Relaxed point defects in Hf4Li7CuO12 (P2)

Each is one defect in a periodic cell, named by the atoms that it adds and removes. Nearby atoms may have rearranged, and its site needn't be the most stable one. Unless it was free, the lattice is the bulk crystal's, which may come from another functional.

One Hf vacancy (Cu4Hf15Li28O48, charge -4), loosely relaxed in r2SCAN:
95
Lattice="4.1335 0 -9.9266 -10.7767 0 -0.0381 -3.3216 9.0123 -4.9823" pbc="T T T"
O -6.623 6.822 -13.631
O -1.18 6.786 -13.631
O -9.297 8.395 -13.593
O -3.877 8.416 -13.648
Hf -5.648 8.237 -12.472
Li -5.512 5.192 -12.441
Li -2.944 6.845 -12.433
Li -8.255 6.883 -12.354
Hf -0.244 8.142 -12.395
Li -0.377 5.128 -12.295
O -4.639 6.856 -11.522
O -4.734 3.641 -11.393
O 0.763 3.817 -11.25
O -2.017 5.112 -11.332
O -10.028 6.777 -11.291
O -1.944 8.445 -11.31
O -7.362 8.457 -11.337
O -7.657 5.13 -11.164
Li -6.419 3.873 -10.122
Hf -1.239 0.855 -9.978
Li -3.949 2.254 -9.957
Hf -9.336 5.344 -9.98
Cu -5.223 6.038 -10.004
Li -9.34 8.307 -9.974
Li -3.944 8.366 -9.959
Hf -6.659 0.853 -9.937
Li 1.439 2.239 -9.938
Cu -2.665 6.04 -9.908
Li -1.479 3.871 -9.79
O -2.939 0.694 -8.855
O 2.4 0.674 -8.741
O -5.828 2.245 -8.681
O -0.387 2.244 -8.7
O -8.666 3.821 -8.661
O -0.237 5.128 -8.749
O -8.648 6.776 -8.66
O -5.879 5.112 -8.581
O -5.951 8.445 -8.603
O -11.313 8.459 -8.613
O -3.164 3.64 -8.517
O -3.255 6.859 -8.391
Li 0.518 0.707 -7.552
Hf -4.875 3.73 -7.575
Li -7.52 5.129 -7.619
Li -10.418 6.884 -7.594
Li -7.628 2.408 -7.484
Hf 0.412 3.693 -7.455
Li -2.383 5.192 -7.473
Li -4.952 6.847 -7.481
Hf -7.651 8.144 -7.52
Li -2.27 2.328 -7.43
Hf -2.25 8.24 -7.437
Li -5.162 0.75 -7.329
O -9.376 8.394 -6.36
O -6.72 3.822 -6.264
O -1.285 3.845 -6.272
O -12.051 6.823 -6.319
O -6.719 6.788 -6.284
O -4.021 8.414 -6.266
O -6.969 0.649 -6.181
O -9.505 2.275 -6.249
O -9.683 5.141 -6.153
O -1.647 0.724 -6.145
O -4.23 2.266 -6.146
O -4.273 5.141 -6.141
Li -8.586 3.784 -5.087
Cu -8.639 6.669 -5.114
Hf -8.677 0.828 -5.005
Hf -3.354 0.825 -4.981
Li -0.628 2.21 -4.973
Li -6.015 2.279 -4.993
Hf -6.012 5.267 -4.998
Hf -11.404 5.366 -5.013
Li -6.017 8.328 -4.992
Li -11.407 8.371 -5.009
Li -3.445 3.783 -4.9
Cu -3.386 6.669 -4.874
O -5.064 0.648 -3.806
O 0.394 0.725 -3.801
O -7.799 2.269 -3.84
O -7.752 5.141 -3.847
O -2.349 5.139 -3.832
O -2.525 2.276 -3.735
O -10.75 3.847 -3.711
O -5.315 3.821 -3.721
Li -6.87 0.751 -2.657
Li -9.761 2.331 -2.556
Li -4.404 2.406 -2.503
Hf -1.67 3.694 -2.485
Li -1.772 0.707 -2.397
Hf -7.16 3.73 -2.405
O -6.204 2.245 -1.305
O -3.655 0.674 -1.207
O -0.867 2.243 -1.247
O -9.09 0.696 -1.13

One interstitial O atom (Cu4Hf16Li28O49, charge -2), loosely relaxed in r2SCAN:
97
Lattice="4.1335 0 -9.9266 -10.7767 0 -0.0381 -3.3216 9.0123 -4.9823" pbc="T T T"
O -1.156 6.745 -13.618
O -9.302 8.35 -13.581
O -3.753 8.365 -13.565
O -6.57 6.751 -13.524
Li -5.394 5.201 -12.668
Li -2.896 6.872 -12.519
Hf -5.53 8.166 -12.463
Hf -0.256 8.2 -12.463
Li -0.26 5.184 -12.446
Li -8.31 6.841 -12.352
O -4.638 3.899 -11.297
O -10.114 6.799 -11.278
O -4.551 6.782 -11.31
O -7.258 8.356 -11.279
O -1.944 8.389 -11.253
O 0.692 3.827 -11.231
O -2.19 5.112 -11.154
O -7.76 5.181 -11.093
Li -6.44 4.049 -10.296
Hf -1.087 0.751 -9.959
Li -3.723 2.04 -9.997
Hf -3.883 5.386 -9.955
Cu -6.741 6.715 -9.986
Li -1.358 3.756 -9.908
Hf -9.509 5.348 -9.944
Li 1.569 2.299 -9.823
Cu -1.402 6.744 -9.827
Li -9.511 8.341 -9.806
Li -4.063 8.374 -9.794
Hf -6.485 1.148 -9.734
O -2.739 0.529 -8.868
O -6.741 2.979 -8.842
O -5.596 5.269 -8.835
O 2.463 0.727 -8.733
O -0.509 2.262 -8.672
O -3.276 3.847 -8.687
O -0.459 5.195 -8.738
O -8.66 6.776 -8.68
O -5.863 8.408 -8.655
O -4.874 1.65 -8.57
O -8.977 3.908 -8.605
O -3.219 6.83 -8.589
O -11.321 8.439 -8.599
Li -7.46 4.869 -7.885
Hf -5.117 3.446 -7.683
Li -2.465 2.191 -7.64
Li -7.94 2.41 -7.492
Li -4.968 6.717 -7.525
Hf -7.6 8.138 -7.548
Hf 0.202 3.722 -7.398
Li -10.398 6.938 -7.405
Li 0.287 0.717 -7.314
Li -2.564 5.155 -7.338
Hf -2.329 8.296 -7.33
Li -5.166 0.527 -7.156
O -9.28 8.342 -6.365
O -6.736 3.808 -6.293
O -4.313 5.088 -6.259
O -6.647 6.77 -6.337
O -1.601 0.699 -6.162
O 1.155 2.274 -6.183
O -1.457 3.919 -6.189
O -12.1 6.896 -6.245
O -3.98 8.455 -6.187
O -6.997 0.665 -6.138
O -4.213 2.271 -6.122
O -9.81 5.147 -6.123
Cu -8.571 6.603 -5.272
Li -8.621 3.826 -5.132
Li -3.27 3.809 -5.112
Hf -5.961 5.279 -5.077
Li -5.731 8.39 -5.147
Hf -8.727 0.831 -4.98
Hf -3.302 0.878 -4.99
Li -5.99 2.204 -5.006
Li -0.626 2.229 -4.883
Hf -11.474 5.426 -4.95
Cu -3.415 6.709 -4.938
Li -11.624 8.459 -4.722
O -7.734 5.14 -3.854
O -4.992 0.644 -3.825
O 0.358 0.709 -3.773
O -7.882 2.277 -3.778
O -2.413 5.18 -3.766
O -2.499 2.28 -3.729
O -5.341 3.821 -3.691
O -10.781 3.885 -3.669
Li -9.805 2.349 -2.516
Li -4.356 2.328 -2.511
Hf -7.038 3.672 -2.524
Hf -1.701 3.689 -2.453
Li -7.06 0.69 -2.417
Li -1.714 0.734 -2.335
O -11.571 2.272 -1.368
O -6.186 2.213 -1.287
O -3.565 0.643 -1.248
O -9.047 0.794 -1.202

One interstitial Li atom (Cu4Hf16Li29O48, charge +1), loosely relaxed in r2SCAN:
97
Lattice="4.1335 0 -9.9266 -10.7767 0 -0.0381 -3.3216 9.0123 -4.9823" pbc="T T T"
O -6.558 6.797 -13.621
O -1.184 6.774 -13.57
O -9.314 8.408 -13.595
O -3.859 8.357 -13.564
Li -8.562 6.845 -13.09
Li -5.439 5.159 -12.492
Li -0.26 5.167 -12.383
Li -2.903 6.867 -12.445
Hf -5.568 8.224 -12.439
Hf -0.244 8.188 -12.419
O -10.083 6.732 -11.276
O -7.336 8.561 -11.336
O -2.041 2.24 -11.175
O -4.573 3.833 -11.23
O 0.749 3.81 -11.216
O -4.695 6.783 -11.151
O -1.969 8.388 -11.246
O -2.155 5.122 -11.125
Cu -7.588 6.799 -11.108
O -7.612 4.999 -10.992
Li -6.462 3.828 -9.991
Cu -1.173 6.68 -10.034
Li -3.793 8.359 -10.043
Hf -6.622 0.838 -9.942
Hf -1.206 0.821 -9.936
Li -3.908 2.151 -9.905
Li 1.475 2.164 -9.891
Li -1.216 3.743 -9.938
Hf -9.407 5.263 -9.897
Hf -3.816 5.304 -9.924
Li -9.478 8.359 -9.812
Li -6.019 6.777 -9.555
O -2.9 0.677 -8.782
O -5.555 5.174 -8.777
O 2.419 0.681 -8.744
O -0.388 2.226 -8.682
O -5.803 2.273 -8.697
O -0.316 5.11 -8.701
O -8.691 3.807 -8.609
O -3.214 3.813 -8.61
O -8.605 6.743 -8.642
O -3.165 6.766 -8.609
O -11.288 8.378 -8.633
O -5.963 8.366 -8.623
Li 0.486 0.692 -7.491
Li -7.652 2.362 -7.48
Li -2.114 5.171 -7.531
Li -10.355 6.866 -7.465
Hf -7.679 8.178 -7.477
Hf -2.255 8.204 -7.453
Li -5.125 0.735 -7.372
Li -2.301 2.322 -7.441
Hf 0.405 3.617 -7.402
Hf -4.964 3.698 -7.445
Li -7.756 5.163 -7.417
Li -4.91 6.842 -7.365
O -6.695 3.842 -6.289
O -12.08 6.764 -6.298
O -6.719 6.77 -6.292
O -9.404 8.368 -6.31
O -4.005 8.377 -6.298
O -6.988 0.659 -6.151
O -9.52 2.241 -6.205
O -4.137 2.296 -6.177
O -1.285 3.819 -6.239
O -9.643 5.114 -6.161
O -1.597 0.685 -6.117
O -4.312 5.147 -6.116
Cu -3.24 6.654 -5.324
Li -11.247 8.354 -5.095
Hf -8.674 0.838 -4.982
Li -5.978 2.205 -4.97
Li -8.648 3.785 -4.999
Hf -11.344 5.299 -4.994
Hf -6.023 5.344 -4.958
Cu -8.679 6.659 -5.03
Li -5.959 8.33 -5.016
Hf -3.302 0.879 -4.939
Li -0.595 2.145 -4.939
Li -3.339 3.844 -4.936
O -5.021 0.675 -3.789
O 0.404 0.671 -3.783
O -7.74 5.136 -3.772
O -2.307 5.13 -3.792
O -7.851 2.248 -3.736
O -2.474 2.252 -3.687
O -5.323 3.835 -3.672
O -10.694 3.841 -3.648
Li -7.028 0.706 -2.476
Li -9.732 2.324 -2.502
Li -4.332 2.319 -2.455
Hf -7.011 3.644 -2.493
Hf -1.649 3.658 -2.456
Li -1.693 0.668 -2.438
O -3.652 0.648 -1.182
O -9.045 0.672 -1.18
O -0.815 2.225 -1.244

One interstitial Cu atom (Cu5Hf16Li28O48, charge +1), loosely relaxed in r2SCAN:
97
Lattice="4.1335 0 -9.9266 -10.7767 0 -0.0381 -3.3216 9.0123 -4.9823" pbc="T T T"
O -6.534 6.796 -13.63
O -1.202 6.772 -13.573
O -9.316 8.367 -13.604
O -3.838 8.385 -13.601
Li -8.523 6.851 -12.892
Li -5.407 5.159 -12.538
Li -2.906 6.866 -12.46
Hf -5.542 8.223 -12.459
Li -0.283 5.176 -12.38
Hf -0.253 8.184 -12.422
O -7.321 8.535 -11.35
O -4.564 3.816 -11.281
O -10.09 6.739 -11.29
O -4.585 6.763 -11.294
O -1.975 8.387 -11.256
O 0.734 3.816 -11.226
O -2.16 5.109 -11.139
O -7.638 4.99 -11.011
Cu -7.338 6.769 -10.932
Li -3.769 8.347 -10.085
Li -1.207 3.762 -9.966
Hf -3.847 5.293 -9.98
Cu -1.237 6.673 -9.98
Hf -6.631 0.809 -9.946
Hf -1.233 0.851 -9.939
Li -3.936 2.16 -9.942
Li 1.467 2.162 -9.917
Li -6.634 3.745 -9.948
Hf -9.414 5.297 -9.922
Li -9.475 8.349 -9.844
Cu -5.961 6.773 -9.052
O -5.628 4.994 -8.886
O -2.917 0.682 -8.786
O 2.413 0.676 -8.751
O -5.807 2.224 -8.683
O -0.417 2.243 -8.68
O -0.324 5.113 -8.722
O -11.29 8.384 -8.654
O -8.693 3.816 -8.629
O -3.234 3.814 -8.63
O -3.17 6.74 -8.617
O -8.671 6.761 -8.612
O -5.943 8.527 -8.563
Li 0.474 0.708 -7.492
Li -7.666 2.328 -7.498
Li -2.291 2.33 -7.483
Hf -4.969 3.663 -7.461
Li -2.146 5.159 -7.548
Li -10.359 6.87 -7.466
Hf -7.71 8.215 -7.454
Hf -2.238 8.198 -7.467
Li -5.107 0.699 -7.414
Hf 0.398 3.633 -7.42
Li -7.819 5.163 -7.392
Li -4.774 6.863 -7.074
O -6.701 3.849 -6.302
O -12.062 6.774 -6.321
O -6.718 6.804 -6.28
O -9.419 8.384 -6.31
O -3.963 8.367 -6.3
O -6.994 0.66 -6.167
O -9.526 2.245 -6.227
O -4.144 2.297 -6.195
O -1.291 3.835 -6.246
O -9.638 5.117 -6.172
O -4.318 5.173 -6.158
O -1.595 0.68 -6.127
Cu -3.102 6.576 -5.18
Li -8.599 3.779 -5.061
Li -11.265 8.356 -5.086
Hf -8.683 0.838 -5.002
Hf -3.309 0.9 -4.967
Li -6.001 2.186 -4.98
Li -0.602 2.165 -4.954
Li -3.313 3.848 -4.961
Hf -11.337 5.31 -4.992
Hf -6.02 5.349 -4.973
Cu -8.689 6.66 -5.006
Li -6.081 8.349 -4.932
O -5.034 0.674 -3.813
O 0.395 0.666 -3.789
O -7.839 2.243 -3.772
O -7.737 5.122 -3.81
O -2.309 5.162 -3.781
O -2.49 2.297 -3.733
O -10.708 3.839 -3.656
O -5.316 3.846 -3.694
Li -7.035 0.712 -2.502
Li -1.582 0.703 -2.484
Li -9.732 2.344 -2.496
Li -4.331 2.331 -2.469
Hf -7.012 3.634 -2.521
Hf -1.662 3.657 -2.467
O -6.185 2.243 -1.271
O -9.047 0.674 -1.189
O -3.686 0.679 -1.172
O -0.827 2.215 -1.246

O in place of one Li atom (Cu4Hf16Li27O49, charge -1), loosely relaxed in r2SCAN:
96
Lattice="4.1335 0 -9.9266 -10.7767 0 -0.0381 -3.3216 9.0123 -4.9823" pbc="T T T"
O -9.415 7.851 -14.031
O -6.559 6.783 -13.613
O -1.132 6.754 -13.608
O -3.832 8.378 -13.597
Li -5.541 5.192 -12.5
Li -0.225 5.211 -12.466
Li -8.218 6.902 -12.367
Li -2.844 6.963 -12.421
Hf -5.586 8.208 -12.437
Hf -0.073 8.29 -12.386
O -4.636 3.876 -11.267
O 0.735 3.853 -11.251
O -9.979 6.817 -11.281
O -4.546 6.799 -11.316
O -1.876 8.375 -11.298
O -7.651 5.118 -11.162
O -2.204 5.118 -11.12
O -7.189 8.195 -11.14
Li -1.154 3.795 -10.03
Li -6.583 3.868 -10.046
Hf -9.329 5.35 -9.97
Hf -3.927 5.367 -9.964
Cu -1.272 6.696 -10.015
Hf -1.199 0.82 -9.948
Li -3.9 2.204 -9.901
Li 1.511 2.155 -9.932
Cu -6.614 6.611 -9.92
Li -9.354 8.374 -9.934
Hf -6.546 0.853 -9.834
Li -4.11 8.358 -9.823
O -5.903 2.54 -8.888
O -2.864 0.671 -8.796
O -0.291 5.145 -8.777
O -5.636 5.251 -8.774
O 2.45 0.688 -8.746
O -0.37 2.257 -8.724
O -3.276 3.837 -8.65
O -8.666 3.868 -8.647
O -8.643 6.782 -8.634
O -3.224 6.777 -8.621
O -11.377 8.386 -8.597
O -5.912 8.441 -8.59
O -5.741 0.226 -7.991
Li -2.163 5.165 -7.579
Li 0.523 0.683 -7.518
Li -2.318 2.31 -7.466
Li -7.657 2.396 -7.471
Hf -4.988 3.648 -7.491
Hf 0.406 3.674 -7.452
Li -7.683 5.189 -7.474
Li -5.013 6.841 -7.519
Li -10.376 6.909 -7.492
Hf -7.644 8.204 -7.499
Hf -2.319 8.19 -7.422
O -6.706 3.834 -6.309
O -1.305 3.841 -6.299
O -12.13 6.737 -6.342
O -6.74 6.762 -6.324
O -4.027 8.328 -6.272
O -9.382 8.385 -6.338
O -4.113 2.33 -6.189
O 1.199 2.252 -6.192
O -9.687 5.136 -6.161
O -4.341 5.15 -6.16
O -1.628 0.705 -6.149
O -7.082 0.72 -5.98
Cu -3.426 6.531 -5.15
Hf -8.78 0.821 -4.962
Hf -3.367 0.832 -5.027
Li -6.047 2.15 -5.041
Li -0.687 2.184 -5.002
Li -8.755 3.785 -4.97
Li -3.333 3.766 -5.002
Hf -11.404 5.335 -5.004
Hf -6.068 5.34 -4.968
Cu -8.677 6.709 -5.001
Li -5.874 8.344 -5.032
Li -11.372 8.355 -4.957
O -2.38 5.103 -3.864
O -5.034 0.677 -3.819
O -7.77 5.122 -3.823
O 0.295 0.653 -3.742
O -7.967 2.259 -3.693
O -2.516 2.251 -3.747
O -10.738 3.84 -3.696
O -5.369 3.83 -3.685
Li -7.097 0.69 -2.46
Li -1.648 0.699 -2.452
Li -9.763 2.338 -2.476
Li -4.365 2.325 -2.542
Hf -1.676 3.638 -2.486
Hf -7.058 3.66 -2.497
O -6.203 2.244 -1.269
O -0.835 2.211 -1.255
O -9.049 0.661 -1.152
O -3.639 0.667 -1.193

O in place of one Li atom (Cu4Hf16Li27O49, charge -3), loosely relaxed in r2SCAN:
96
Lattice="4.1335 0 -9.9266 -10.7767 0 -0.0381 -3.3216 9.0123 -4.9823" pbc="T T T"
O -6.59 6.782 -13.611
O -1.151 6.773 -13.59
O -9.231 8.38 -13.619
O -3.859 8.42 -13.565
Li -5.719 5.062 -12.467
Li -8.283 6.963 -12.484
Li -2.805 6.983 -12.536
Li -0.247 5.169 -12.402
Hf -0.161 8.217 -12.428
Hf -5.492 8.03 -12.245
O -4.44 6.321 -11.975
O 0.762 3.814 -11.271
O -10.021 6.757 -11.315
O -7.397 8.429 -11.339
O -1.9 8.425 -11.328
O -2.184 2.282 -11.157
O -4.698 3.83 -11.232
O -7.612 5.078 -11.159
O -2.258 5.163 -11.078
O -5.328 7.552 -10.188
Li -6.494 3.77 -10.07
Hf -4.167 5.678 -10.064
Cu -1.568 6.822 -10.056
Hf -6.584 0.812 -9.974
Li -3.99 2.363 -10.007
Hf -9.375 5.303 -9.993
Li -9.201 8.401 -10.04
Li 1.389 2.118 -9.933
Cu -7.018 6.587 -9.944
Hf -1.384 0.876 -9.838
Li -1.566 3.901 -9.751
O 2.491 0.679 -8.78
O -5.762 2.251 -8.763
O -5.69 5.119 -8.778
O -0.262 5.159 -8.76
O -3.011 0.617 -8.691
O -8.678 3.824 -8.671
O -3.27 3.875 -8.71
O -11.304 8.378 -8.656
O -0.498 2.296 -8.642
O -3.143 6.682 -8.558
O -8.581 6.763 -8.644
O -5.926 8.629 -8.105
Li -4.681 0.715 -7.577
Li -7.471 5.176 -7.609
Li -7.619 2.331 -7.521
Hf -4.867 3.638 -7.509
Hf 0.395 3.687 -7.451
Li -2.348 5.169 -7.497
Li -10.364 6.857 -7.5
Li -5.007 7.054 -7.455
Hf -2.254 8.156 -7.495
Hf -7.711 8.25 -7.353
Li -2.303 2.231 -7.343
Li 0.189 0.721 -7.236
O -6.635 3.816 -6.359
O -1.56 0.821 -6.273
O -1.311 3.864 -6.274
O -12.061 6.787 -6.325
O -6.733 6.756 -6.263
O -3.903 8.338 -6.286
O -9.487 8.415 -6.268
O -4.074 2.234 -6.247
O -9.518 2.274 -6.237
O -9.689 5.146 -6.183
O -4.218 5.097 -6.17
O -6.995 0.68 -6.147
Li -8.5 3.774 -5.205
Li -3.15 3.643 -5.116
Hf -8.695 0.845 -4.974
Li -5.765 2.076 -5.021
Li -0.627 2.188 -4.987
Hf -5.935 5.291 -5.025
Hf -11.38 5.357 -5.003
Cu -3.295 6.614 -5.009
Li -11.336 8.332 -4.98
Hf -3.046 0.501 -4.878
Cu -8.747 6.628 -4.814
Li -6.195 8.399 -4.82
O -7.667 4.999 -4.034
O -4.923 0.629 -3.836
O -2.368 2.227 -3.82
O -2.342 5.121 -3.82
O 0.434 0.74 -3.703
O -7.894 2.244 -3.708
O -10.744 3.83 -3.705
O -5.326 3.838 -3.617
Li -1.31 0.776 -2.58
Li -9.718 2.328 -2.572
Li -4.444 2.309 -2.481
Hf -1.692 3.63 -2.527
Hf -7.108 3.768 -2.479
Li -7.222 0.758 -2.358
O -0.797 2.219 -1.278
O -9.011 0.664 -1.209
O -3.815 0.726 -1.018

O in place of one Cu atom (Cu3Hf16Li28O49, charge -1), loosely relaxed in r2SCAN:
96
Lattice="4.1335 0 -9.9266 -10.7767 0 -0.0381 -3.3216 9.0123 -4.9823" pbc="T T T"
O -6.557 6.777 -13.627
O -1.179 6.781 -13.606
O -9.273 8.378 -13.613
O -3.851 8.398 -13.596
Li -5.615 5.169 -12.451
Li -0.169 5.172 -12.443
Li -2.906 6.878 -12.438
Hf -5.584 8.166 -12.44
Hf -0.21 8.187 -12.42
Li -8.235 6.965 -12.338
O -7.347 5.045 -11.388
O -7.313 8.473 -11.4
O -4.625 3.828 -11.256
O -10.051 6.748 -11.327
O -4.619 6.767 -11.308
O -1.943 8.38 -11.269
O -2.079 2.261 -11.183
O 0.824 3.855 -11.243
O -2.236 5.141 -11.104
O -7.489 6.004 -10.277
Hf -6.638 0.832 -9.951
Li -3.935 2.194 -9.965
Li -6.574 3.858 -9.976
Hf -4.003 5.363 -9.959
Li -3.929 8.338 -9.973
Hf -1.234 0.848 -9.924
Li 1.467 2.233 -9.905
Hf -9.375 5.372 -9.937
Cu -1.316 6.662 -9.908
Li -9.411 8.334 -9.887
Li -1.408 3.815 -9.81
O -2.946 0.689 -8.776
O 2.437 0.685 -8.743
O -5.767 2.242 -8.72
O -0.416 2.27 -8.67
O -8.653 3.845 -8.676
O -3.207 3.837 -8.659
O -5.585 5.1 -8.716
O -0.3 5.161 -8.723
O -3.253 6.795 -8.65
O -11.354 8.392 -8.632
O -6.002 8.383 -8.584
O -8.828 6.834 -8.51
Li -7.438 5.208 -7.732
Li -4.827 0.709 -7.603
Li -5.064 6.875 -7.587
Li 0.431 0.704 -7.452
Li -7.635 2.345 -7.453
Hf -4.903 3.651 -7.456
Li -2.232 5.175 -7.485
Li -10.422 6.9 -7.454
Hf -7.737 8.163 -7.489
Hf -2.326 8.2 -7.46
Li -2.24 2.31 -7.413
Hf 0.433 3.695 -7.425
O -6.653 3.816 -6.317
O -1.304 3.828 -6.286
O -12.138 6.771 -6.333
O -6.733 6.754 -6.332
O -9.447 8.413 -6.273
O -4.028 8.383 -6.297
O -9.522 2.257 -6.241
O -4.095 2.251 -6.201
O -1.585 0.649 -6.125
O -7.012 0.661 -6.141
O -9.719 5.127 -6.12
O -4.274 5.123 -6.13
Cu -8.678 6.64 -5.075
Li -11.3 8.347 -5.074
Hf -3.33 0.732 -4.99
Hf -8.706 0.834 -4.987
Li -0.635 2.142 -4.985
Li -5.99 2.158 -5.001
Li -3.348 3.75 -4.975
Li -8.731 3.806 -4.973
Hf -11.439 5.338 -4.988
Hf -6.013 5.331 -5.011
Cu -3.313 6.656 -4.982
Li -6.036 8.344 -4.963
O -5.052 0.669 -3.82
O 0.361 0.674 -3.804
O -7.726 5.131 -3.828
O -2.378 5.082 -3.813
O -2.523 2.213 -3.738
O -7.887 2.259 -3.736
O -10.741 3.795 -3.723
O -5.327 3.834 -3.672
Li -7.097 0.714 -2.463
Li -9.737 2.332 -2.526
Li -4.394 2.288 -2.518
Hf -1.697 3.575 -2.547
Hf -7.033 3.691 -2.494
Li -1.835 0.648 -2.365
O -9.072 0.677 -1.206
O -3.682 0.677 -1.181
O -0.857 2.221 -1.237

O in place of one Cu atom (Cu3Hf16Li28O49, charge -3), loosely relaxed in r2SCAN:
96
Lattice="4.1335 0 -9.9266 -10.7767 0 -0.0381 -3.3216 9.0123 -4.9823" pbc="T T T"
O -9.158 8.479 -13.71
O -1.1 6.782 -13.622
O -3.858 8.314 -13.574
Li -0.25 5.194 -12.45
Hf -0.017 8.215 -12.466
Li -2.7 7.06 -12.403
Hf -5.476 7.955 -12.208
Li -7.735 6.602 -11.9
O -5.765 6.092 -11.479
O -1.707 8.468 -11.393
O -4.618 3.741 -11.333
O -10.021 6.785 -11.265
O -7.302 8.403 -11.275
O -2.104 2.222 -11.157
O 0.575 3.813 -11.242
O -2.337 5.18 -11.159
O -7.9 4.963 -10.999
O -3.921 7.422 -10.988
Hf -4.269 5.583 -10.205
Hf -6.619 0.898 -10.019
Li -3.95 2.319 -10.006
Li -6.71 3.938 -9.967
Cu -1.658 6.822 -9.994
Li -9.242 8.292 -10.014
Hf -1.318 0.749 -9.864
Hf -9.522 5.317 -9.92
Li 1.365 2.143 -9.839
Li -1.551 3.855 -9.823
Li -4.19 8.561 -9.609
O 2.508 0.687 -8.788
O -5.831 2.334 -8.784
O -5.713 5.186 -8.754
O -2.956 0.651 -8.7
O -3.298 3.839 -8.724
O -0.425 5.069 -8.699
O -0.448 2.167 -8.621
O -8.754 3.809 -8.619
O -8.694 6.735 -8.617
O -11.335 8.347 -8.647
O -5.958 8.448 -8.578
O -3.287 6.732 -8.548
Li -7.54 5.203 -7.682
Li -4.696 0.663 -7.604
Hf -4.918 3.723 -7.56
Li -2.253 5.18 -7.631
Li -7.657 2.347 -7.546
Li -5.016 6.854 -7.495
Hf -7.708 8.152 -7.496
Hf -2.313 8.159 -7.475
Li -2.302 2.199 -7.404
Hf 0.337 3.633 -7.395
Li -10.378 6.882 -7.428
Li 0.255 0.641 -7.252
O -12.154 6.753 -6.356
O -6.714 3.851 -6.325
O -6.717 6.772 -6.322
O -9.411 8.365 -6.33
O -4.019 8.396 -6.313
O -6.89 0.696 -6.17
O -9.53 2.241 -6.208
O -4.168 2.275 -6.242
O -1.382 3.81 -6.25
O -4.322 5.139 -6.159
O -1.653 0.767 -6.087
O -9.761 5.101 -6.141
Li -8.511 3.778 -5.22
Li -5.999 2.192 -5.063
Hf -8.63 0.8 -5.015
Hf -3.373 0.833 -4.984
Li -3.313 3.784 -5.039
Hf -6.027 5.335 -5.016
Hf -11.477 5.358 -4.984
Li -0.632 2.207 -4.901
Cu -3.313 6.675 -4.931
Li -6.015 8.354 -4.946
Cu -8.839 6.623 -4.777
Li -11.507 8.357 -4.839
O -7.763 5.07 -3.871
O -5.069 0.639 -3.803
O 0.424 0.697 -3.812
O -7.813 2.237 -3.79
O -2.427 5.125 -3.802
O -10.727 6.849 -3.839
O -2.622 2.256 -3.689
O -10.856 3.797 -3.684
O -5.341 3.852 -3.695
Li -9.575 4.855 -2.811
Li -9.779 2.283 -2.589
Li -7.105 0.673 -2.453
Hf -7.018 3.652 -2.485
Hf -1.797 3.668 -2.457
Li -4.397 2.296 -2.428
Li -1.923 0.711 -2.281
O -9.058 0.691 -1.254
O -0.919 2.217 -1.288
O -3.701 0.645 -1.151

O in place of one Hf atom (Cu4Hf15Li28O49, charge -4), loosely relaxed in r2SCAN:
96
Lattice="4.1335 0 -9.9266 -10.7767 0 -0.0381 -3.3216 9.0123 -4.9823" pbc="T T T"
O -1.22 6.724 -13.551
O -6.561 6.751 -13.644
O -9.266 8.363 -13.573
O -3.881 8.415 -13.628
Li -5.52 5.15 -12.532
Li -2.901 6.668 -12.482
Hf -5.555 8.128 -12.462
Li -0.307 5.149 -12.408
Li -8.291 6.921 -12.424
Hf -0.284 8.15 -12.43
O -4.554 6.713 -11.411
O -4.649 3.797 -11.301
O 0.756 3.811 -11.256
O -10.048 6.77 -11.288
O -7.298 8.26 -11.285
O -1.966 8.406 -11.27
O -7.655 5.062 -11.173
O -2.212 5.142 -11.201
Cu -6.64 6.741 -10.176
Li -3.711 8.252 -10.166
Hf -6.65 0.779 -9.987
Li -6.542 3.723 -9.96
Hf -9.303 5.324 -9.979
Hf -1.306 0.883 -9.94
Li 1.423 2.118 -9.924
Li -1.402 3.833 -9.87
Hf -4.033 5.219 -9.86
Li -9.492 8.332 -9.86
Li -4.108 2.318 -9.757
Cu -1.371 6.504 -9.816
O -5.841 5.33 -9.075
O -5.872 2.185 -8.871
O -3.087 3.814 -8.853
O 2.395 0.567 -8.821
O -0.234 5.118 -8.794
O -3.218 6.806 -8.761
O -2.982 0.683 -8.745
O -0.36 2.239 -8.731
O -8.634 3.823 -8.661
O -11.295 8.396 -8.711
O -8.708 6.79 -8.641
O -6.003 8.385 -8.485
Li -7.181 4.95 -7.731
Li -4.988 7.022 -7.595
Li -4.972 1.004 -7.517
Li -7.288 2.461 -7.503
Li -2.696 2.454 -7.479
Hf 0.401 3.665 -7.467
Li -10.389 6.804 -7.507
Hf -2.27 8.156 -7.512
Li 0.358 0.711 -7.439
Hf -7.732 8.162 -7.445
Li -2.755 4.925 -7.296
O -4.715 5.269 -6.897
O -12.072 6.784 -6.356
O -3.983 8.334 -6.445
O -1.347 3.811 -6.305
O -9.49 8.413 -6.295
O -7.015 0.689 -6.197
O 1.129 2.229 -6.189
O -9.766 5.114 -6.171
O -6.826 6.803 -6.201
O -1.58 0.549 -6.11
O -4.1 2.141 -6.111
O -6.929 3.792 -6.134
O -3.878 5.263 -5.625
Li -5.875 2.267 -5.224
Hf -5.961 5.197 -5.166
Cu -8.656 6.514 -5.165
Li -8.585 3.826 -5.111
Li -11.269 8.342 -5.144
Hf -3.325 0.743 -4.979
Hf -8.688 0.882 -5.018
Li -0.631 2.128 -5.004
Hf -11.464 5.31 -5.024
Li -3.378 3.562 -4.933
Li -6.242 8.259 -4.838
Cu -3.201 6.844 -4.683
O -5.055 0.622 -3.806
O 0.386 0.657 -3.832
O -7.708 5.141 -3.829
O -7.944 2.246 -3.708
O -2.471 2.184 -3.735
O -10.736 3.813 -3.717
O -5.328 3.769 -3.714
O -2.317 5.085 -3.75
Li -7.068 0.725 -2.516
Li -1.625 0.668 -2.526
Li -9.69 2.3 -2.533
Li -4.402 2.283 -2.488
Hf -1.662 3.618 -2.488
Hf -7.039 3.699 -2.533
O -0.86 2.167 -1.288
O -6.177 2.253 -1.33
O -9.067 0.626 -1.247
O -3.75 0.671 -1.16
